Relaxed surfaces of HfZrN2 (P63/mmc)

Miller indices refer to the conventional cell with roughly a = 3.2 Å, c = 10.7 Å. A slab's termination, or an adsorbate's site, needn't be the most stable one. Unless it was free, the lattice is the bulk crystal's, which may come from another functional.

A (10-10) slab (8 Hf, 16 N and 8 Zr atoms), relaxed in r2SCAN:
32
Lattice="3.1927 0 0 0 10.767 0 0 0 26.9815" pbc="T T F"
Zr 1.596 8.075 7.727
N 0 6.629 8.439
N 0 9.522 8.439
Hf 1.596 5.482 9.418
Hf 1.596 10.668 9.418
N 0 1.213 10.243
N 0 4.17 10.243
Zr 0 8.075 10.329
Zr 1.596 2.692 11.074
N 1.596 6.619 11.197
N 1.596 9.532 11.197
Hf 0 0.033 12.127
Hf 0 5.35 12.127
N 1.596 1.267 13.006
N 1.596 4.117 13.006
Zr 1.596 8.075 13.081
Zr 0 2.692 13.901
N 0 6.65 13.976
N 0 9.5 13.976
Hf 1.596 5.417 14.854
Hf 1.596 10.734 14.854
N 0 1.235 15.784
N 0 4.148 15.784
Zr 0 8.075 15.908
Zr 1.596 2.692 16.652
N 1.596 6.597 16.738
N 1.596 9.554 16.738
Hf 0 0.099 17.564
Hf 0 5.285 17.564
N 1.596 1.245 18.542
N 1.596 4.138 18.542
Zr 0 2.692 19.254

A (20-21) slab (16 Hf, 32 N and 16 Zr atoms), relaxed in r2SCAN with the first 28 atoms held:
64
Lattice="3.1927 0 0 1.5964 21.7108 0 0 0 27.8416" pbc="T T F"
N 1.596 19.543 11.614
Zr 1.596 7.188 11.886
Hf 3.193 15.315 12
Zr 3.193 1.731 12.114
N 1.596 11.086 12.386
N 3.193 5.629 12.615
Hf 3.193 20.654 12.686
N 1.596 13.969 12.756
N 3.193 8.512 12.985
Zr 1.596 17.867 13.257
Hf 1.596 4.283 13.371
Zr 3.193 12.41 13.485
N 3.193 0.055 13.757
N 3.193 16.309 13.986
N 3.193 2.937 14.128
Hf 1.596 9.623 14.057
N 3.193 19.191 14.356
Zr 3.193 6.836 14.628
Hf 1.596 14.963 14.742
Zr 1.596 1.379 14.857
N 3.193 10.734 15.129
N 1.596 5.277 15.357
Hf 1.596 20.302 15.428
N 3.193 13.617 15.499
N 1.596 8.16 15.727
Zr 3.193 17.515 15.999
Hf 3.193 3.931 16.114
Zr 1.596 12.058 16.228
N 3.193 9.061 7.829
Zr 1.596 18.562 7.98
N 3.193 17.026 8.498
Hf 1.596 10.125 8.583
N 3.193 19.909 8.879
Zr 3.193 7.505 9.242
Hf 1.596 15.755 9.324
N 3.193 11.407 9.655
N 1.596 5.945 9.813
N 3.193 14.353 9.99
Hf 1.596 20.92 10.005
N 1.596 8.835 10.249
Zr 3.193 18.221 10.55
Hf 3.193 4.719 10.704
Zr 1.596 12.775 10.651
N 1.596 0.382 11.019
N 1.596 16.662 11.225
Hf 3.193 9.994 11.325
N 1.596 3.321 11.389
N 3.193 21.404 16.515
N 1.596 15.934 16.708
N 1.596 2.579 16.892
Hf 3.193 9.283 16.879
N 1.596 18.859 17.089
Zr 1.596 6.393 17.305
Hf 3.193 14.534 17.405
Zr 3.193 1.019 17.57
N 1.596 10.424 17.886
Hf 3.193 20.032 18.114
N 3.193 4.915 18.154
N 1.596 13.297 18.262
Hf 1.596 3.512 18.785
Zr 3.193 11.767 18.786
N 1.596 21.045 19.245
N 3.193 2.215 19.612
Zr 1.596 0.68 20.133

A (10-11) slab (16 Hf, 32 N and 16 Zr atoms), relaxed in r2SCAN:
64
Lattice="6.3854 0 0 1.5964 11.1163 0 0 0 25.7123" pbc="T T F"
Hf 6.386 0.051 7.713
Zr 3.231 8.2 7.887
Zr 6.347 8.199 7.887
N 4.79 6.619 8.234
N 1.595 6.64 8.263
N 1.46 0.957 8.75
N 4.926 0.954 8.75
Hf 3.191 5.299 8.934
Hf 6.387 5.296 8.94
N 4.79 9.351 9.014
N 1.596 9.478 8.962
N 1.598 3.822 9.417
N 4.788 3.819 9.409
Zr 3.194 2.136 9.795
Zr 6.385 2.193 9.934
Hf 3.246 10.426 10.135
Hf 6.333 10.426 10.136
Zr 1.596 7.621 10.431
Zr 4.789 7.572 10.484
N 3.196 5.945 10.931
N 6.381 5.947 10.934
N 3.193 0.297 11.348
N 6.386 0.289 11.379
Hf 1.604 4.508 11.533
Hf 4.781 4.492 11.536
N 3.201 8.755 11.688
N 6.377 8.754 11.687
N 3.19 3.086 12.059
N 6.388 3.093 12.083
Zr 1.608 1.475 12.586
Zr 4.778 1.473 12.588
Hf 1.597 9.747 12.84
Hf 4.788 9.735 12.872
Zr 3.181 6.89 13.127
Zr 6.397 6.892 13.125
N 4.786 5.273 13.629
N 1.599 5.279 13.653
N 3.185 10.727 14.024
N 6.394 10.728 14.025
Hf 3.185 3.858 14.18
Hf 6.394 3.874 14.177
N 4.788 8.076 14.333
N 1.596 8.068 14.364
N 1.593 2.421 14.781
N 4.793 2.419 14.778
Zr 6.385 0.794 15.229
Zr 3.193 0.745 15.282
Hf 3.139 9.056 15.577
Hf 6.438 9.055 15.576
Zr 4.789 6.173 15.778
Zr 1.595 6.23 15.917
N 3.191 4.543 16.296
N 6.386 4.546 16.303
N 4.79 10.003 16.75
N 1.596 10.131 16.698
Hf 1.598 3.066 16.779
Hf 4.787 3.07 16.772
N 3.329 7.409 16.962
N 6.249 7.411 16.962
N 3.194 1.725 17.449
N 6.384 1.747 17.479
Zr 1.558 0.165 17.825
Zr 4.828 0.166 17.826
Hf 4.789 8.314 17.999

A (10-12) slab (10 Hf, 20 N and 10 Zr atoms), relaxed in r2SCAN:
40
Lattice="3.1927 0 0 0 12.1041 0 0 0 27.6096" pbc="T T F"
N 0 7.347 7.721
N 1.596 3.827 8.598
Zr 0 5.477 8.586
Hf 1.596 8.236 8.688
Hf 0 2.319 8.99
N 1.596 0.784 9.083
Zr 0 11.162 9.356
N 1.596 6.378 9.949
N 0 9.02 10.251
Zr 1.596 4.242 10.986
N 0 2.517 11.079
Hf 1.596 0.954 11.342
Hf 0 7.12 11.318
N 0 11.565 11.597
Zr 1.596 9.861 11.726
N 0 5.102 12.433
N 1.596 7.74 12.739
Zr 0 2.957 13.397
N 1.596 1.259 13.547
Hf 1.596 5.788 13.805
Hf 0 11.84 13.805
N 1.596 10.317 14.063
Zr 0 8.619 14.212
N 1.596 3.836 14.871
N 0 6.474 15.176
Zr 1.596 1.715 15.884
N 0 0.011 16.013
Hf 0 4.456 16.291
Hf 1.596 10.622 16.268
N 0 9.059 16.53
Zr 1.596 7.334 16.623
N 0 2.556 17.359
N 1.596 5.198 17.66
Zr 0 0.413 18.253
N 1.596 10.792 18.526
Hf 0 9.257 18.62
Hf 1.596 3.34 18.922
Zr 0 6.099 19.024
N 1.596 7.749 19.012
N 0 4.229 19.888
